Relaxed surfaces of Nb3AsGe5 (C2)

Miller indices refer to the conventional cell with roughly a = 5.0 Å, b = 8.6 Å, c = 6.8 Å, beta = 90.2°. A slab's termination, or an adsorbate's site, needn't be the most stable one. Unless it was free, the lattice is the bulk crystal's, which may come from another functional.

A (20-1) slab (4 As, 20 Ge and 12 Nb atoms), relaxed in RPBE:
36
Lattice="8.4953 0 0 3.9908 7.4996 0 0 0 22.6984" pbc="T T F"
Ge 4.498 3.524 7.442
Ge 11.432 5.948 7.405
As 7.951 2.747 7.465
Ge 6.079 5.621 7.548
Nb 5.935 1.023 7.717
Ge 3.258 1.226 7.902
Nb 0.665 0.425 7.985
Ge 8.808 6.13 8.043
Nb 10.286 3.642 8.293
Ge 5.857 2.745 9.733
Ge 7.387 0.12 9.87
Nb 4.384 5.19 9.855
Nb 7.688 4.68 10.038
As 6.212 7.128 10.028
Ge 9.171 2.118 10.194
Nb 4.772 0.303 10.467
Ge 3.291 2.744 10.486
Ge 10.257 5.308 10.523
Nb 7.389 1.875 12.232
Ge 5.93 4.328 12.213
Ge 4.385 6.884 12.175
Ge 7.711 6.343 12.505
Nb 2.155 1.357 12.661
As 9.183 3.81 12.671
Nb 3.257 4.513 12.844
Ge 10.313 6.98 12.828
Ge 4.723 2.064 12.965
Nb 5.842 6.076 14.405
Ge 8.844 1.049 14.656
Nb 9.211 5.558 14.713
Ge 7.285 3.645 14.797
Nb 6.207 1.186 14.981
As 3.738 0.217 15.234
Ge 2.08 3.219 15.151
Ge 4.674 3.629 15.257
Ge 11.763 6.147 15.293

A (20-1) slab with H added as an adsorbate (4 As, 20 Ge, 1 H and 12 Nb atoms), relaxed in RPBE with the first 18 atoms held:
37
Lattice="8.4953 0 0 3.9908 7.4996 0 0 0 22.6984" pbc="T T F"
As 7.951 2.747 6.215
Ge 4.498 3.524 6.192
Ge 11.432 5.948 6.155
Ge 6.079 5.621 6.298
Nb 5.935 1.023 6.467
Nb 0.665 0.425 6.735
Ge 3.258 1.226 6.652
Ge 8.808 6.13 6.793
Nb 10.286 3.642 7.043
Ge 5.857 2.745 8.483
Ge 7.387 0.12 8.62
Nb 4.384 5.19 8.605
Nb 7.688 4.68 8.788
As 6.212 7.128 8.778
Ge 9.171 2.118 8.944
Nb 4.772 0.303 9.217
Ge 3.291 2.744 9.236
Ge 10.257 5.308 9.273
Ge 4.389 6.875 10.916
Nb 7.383 1.886 10.962
Ge 5.93 4.323 10.96
Ge 7.733 6.344 11.247
Nb 2.136 1.369 11.414
As 9.172 3.818 11.417
Nb 3.251 4.491 11.584
Ge 10.329 6.995 11.6
Ge 4.722 2.042 11.71
Nb 5.853 6.056 13.121
Ge 8.78 1.015 13.419
Ge 7.315 3.664 13.532
Nb 9.272 5.676 13.553
As 3.568 0.385 13.803
Nb 6.131 1.151 13.811
Ge 2.053 3.19 13.882
Ge 4.696 3.6 13.994
Ge 3.373 5.991 14.061
H 9.701 7.071 14.916

A (20-1) slab with H added as an adsorbate (4 As, 20 Ge, 1 H and 12 Nb atoms), relaxed in RPBE with the first 18 atoms held:
37
Lattice="8.4953 0 0 3.9908 7.4996 0 0 0 22.6984" pbc="T T F"
As 7.951 2.747 6.215
Ge 4.498 3.524 6.192
Ge 11.432 5.948 6.155
Ge 6.079 5.621 6.298
Nb 5.935 1.023 6.467
Nb 0.665 0.425 6.735
Ge 3.258 1.226 6.652
Ge 8.808 6.13 6.793
Nb 10.286 3.642 7.043
Ge 5.857 2.745 8.483
Ge 7.387 0.12 8.62
Nb 4.384 5.19 8.605
Nb 7.688 4.68 8.788
As 6.212 7.128 8.778
Ge 9.171 2.118 8.944
Nb 4.772 0.303 9.217
Ge 3.291 2.744 9.236
Ge 10.257 5.308 9.273
Nb 7.373 1.885 10.918
Ge 4.383 6.884 10.909
Ge 5.923 4.335 10.959
Ge 7.717 6.343 11.256
Nb 2.162 1.343 11.446
As 9.165 3.809 11.42
Nb 3.243 4.516 11.583
Ge 10.331 6.99 11.596
Ge 4.746 2.067 11.71
Nb 5.817 6.073 13.14
Ge 8.789 1.05 13.375
Ge 7.262 3.643 13.53
Nb 9.195 5.561 13.466
Nb 6.175 1.209 13.872
Ge 2.053 3.216 13.869
As 3.703 0.22 13.989
Ge 4.645 3.623 13.974
Ge 3.261 6.123 14.057
H 6.676 1.85 15.481
